Relaxed structures: Ca3W2N6

The outermost plane of N on both faces of a (101) film of Ca3W2N6 was replaced by P or As. The film has 22 atoms in its cell. They relaxed, at the in-plane lattice that an earlier step gave it.

A (101) film of Ca3W2N6, about 8 Å thick (on the ordered crystal's own axes), relaxed in PBEsol:
22
Lattice="10.1374 -0.0001 0 -0.7397 3.8015 0 0 0 19.9666" pbc="T T F"
N 1.226 0.217 6.212
W 1.183 2.182 6.68
N 2.854 2.507 7.269
Ca 5.135 2.951 7.589
N 7.236 1.387 7.72
Ca 8.636 3.632 7.981
N 0.27 2.004 8.254
Ca 2.725 0.509 8.826
N 4.977 0.947 9.378
W 6.76 1.294 9.519
N 6.746 3.264 9.79
N 0.441 0.064 10.177
W 0.427 2.035 10.447
N 2.21 2.381 10.589
Ca 4.462 2.82 11.141
N 6.917 1.325 11.713
Ca 7.949 3.498 11.986
N -0.049 1.942 12.246
Ca 2.051 0.378 12.378
N 4.333 0.822 12.697
W 6.004 1.147 13.287
N 5.961 3.111 13.755

A (101) film of Ca3W2N6, about 8 Å thick (on the ordered crystal's own axes), relaxed in r2SCAN:
22
Lattice="10.1374 -0.0001 0 -0.7397 3.8015 0 0 0 19.9666" pbc="T T F"
N 1.204 0.213 6.17
W 1.181 2.181 6.648
N 2.852 2.506 7.219
Ca 5.134 2.95 7.531
N 7.21 1.382 7.697
Ca 8.635 3.632 7.957
N 0.291 2.008 8.231
Ca 2.715 0.507 8.816
N 4.978 0.947 9.376
W 6.754 1.293 9.494
N 6.755 3.266 9.78
N 0.432 0.063 10.187
W 0.433 2.036 10.472
N 2.208 2.381 10.59
Ca 4.472 2.822 11.15
N 6.896 1.32 11.735
Ca 7.949 3.498 12.009
N -0.024 1.947 12.27
Ca 2.053 0.378 12.435
N 4.335 0.822 12.747
W 6.006 1.147 13.318
N 5.983 3.116 13.796

A (101) film of Ca3W2N6, about 8 Å thick (on the ordered crystal's own axes), with P for the outermost N, relaxed in PBEsol:
22
Lattice="10.1374 -0.0001 0 -0.7397 3.8015 0 0 0 20.5457" pbc="T T F"
P 1.011 0.175 5.76
W 1.271 2.199 6.923
N 2.936 2.523 7.523
Ca 5.185 2.96 7.869
N 7.261 1.392 8.072
Ca 8.574 3.62 8.256
N 0.327 2.015 8.485
Ca 2.754 0.515 9.141
N 4.981 0.948 9.69
W 6.76 1.294 9.867
N 6.747 3.264 10.138
N 0.44 0.064 10.408
W 0.426 2.034 10.678
N 2.206 2.381 10.856
Ca 4.433 2.814 11.405
N 6.86 1.314 12.061
Ca 8.01 3.51 12.29
N -0.074 1.937 12.474
Ca 2.002 0.368 12.677
N 4.251 0.806 13.023
W 5.916 1.13 13.622
P 6.176 3.153 14.786

A (101) film of Ca3W2N6, about 8 Å thick (on the ordered crystal's own axes), with P for the outermost N, relaxed in r2SCAN:
22
Lattice="10.1374 -0.0001 0 -0.7397 3.8015 0 0 0 20.5457" pbc="T T F"
P 0.997 0.173 5.718
W 1.27 2.198 6.887
N 2.933 2.522 7.475
Ca 5.185 2.96 7.809
N 7.234 1.386 8.053
Ca 8.578 3.621 8.236
N 0.342 2.018 8.454
Ca 2.746 0.513 9.126
N 4.98 0.948 9.693
W 6.752 1.293 9.845
N 6.752 3.265 10.134
N 0.435 0.063 10.412
W 0.435 2.036 10.7
N 2.206 2.381 10.852
Ca 4.441 2.816 11.42
N 6.845 1.311 12.092
Ca 8.006 3.509 12.309
N -0.047 1.942 12.493
Ca 2.001 0.368 12.737
N 4.253 0.806 13.07
W 5.917 1.13 13.659
P 6.19 3.156 14.828

A (101) film of Ca3W2N6, about 8 Å thick (on the ordered crystal's own axes), with As for the outermost N, relaxed in PBEsol:
22
Lattice="10.1374 -0.0001 0 -0.7397 3.8015 0 0 0 20.5457" pbc="T T F"
As 0.974 0.168 5.614
W 1.287 2.202 6.917
N 2.95 2.525 7.516
Ca 5.193 2.962 7.871
N 7.264 1.392 8.082
Ca 8.568 3.619 8.26
N 0.335 2.017 8.473
Ca 2.757 0.515 9.14
N 4.982 0.948 9.696
W 6.761 1.294 9.877
N 6.748 3.265 10.148
N 0.439 0.064 10.398
W 0.426 2.034 10.668
N 2.205 2.38 10.85
Ca 4.43 2.813 11.406
N 6.852 1.312 12.073
Ca 8.016 3.511 12.286
N -0.077 1.936 12.464
Ca 1.993 0.367 12.675
N 4.237 0.803 13.03
W 5.9 1.127 13.629
As 6.213 3.16 14.932

A (101) film of Ca3W2N6, about 8 Å thick (on the ordered crystal's own axes), with As for the outermost N, relaxed in r2SCAN:
22
Lattice="10.1374 -0.0001 0 -0.7397 3.8015 0 0 0 20.5457" pbc="T T F"
As 0.954 0.164 5.577
W 1.284 2.201 6.882
N 2.946 2.525 7.471
Ca 5.193 2.962 7.81
N 7.236 1.387 8.062
Ca 8.572 3.619 8.238
N 0.348 2.019 8.443
Ca 2.75 0.514 9.125
N 4.981 0.948 9.699
W 6.752 1.293 9.854
N 6.753 3.265 10.143
N 0.434 0.063 10.403
W 0.435 2.036 10.691
N 2.205 2.381 10.847
Ca 4.437 2.815 11.421
N 6.839 1.309 12.103
Ca 8.012 3.511 12.308
N -0.049 1.942 12.483
Ca 1.994 0.367 12.736
N 4.241 0.804 13.075
W 5.903 1.127 13.664
As 6.232 3.164 14.969
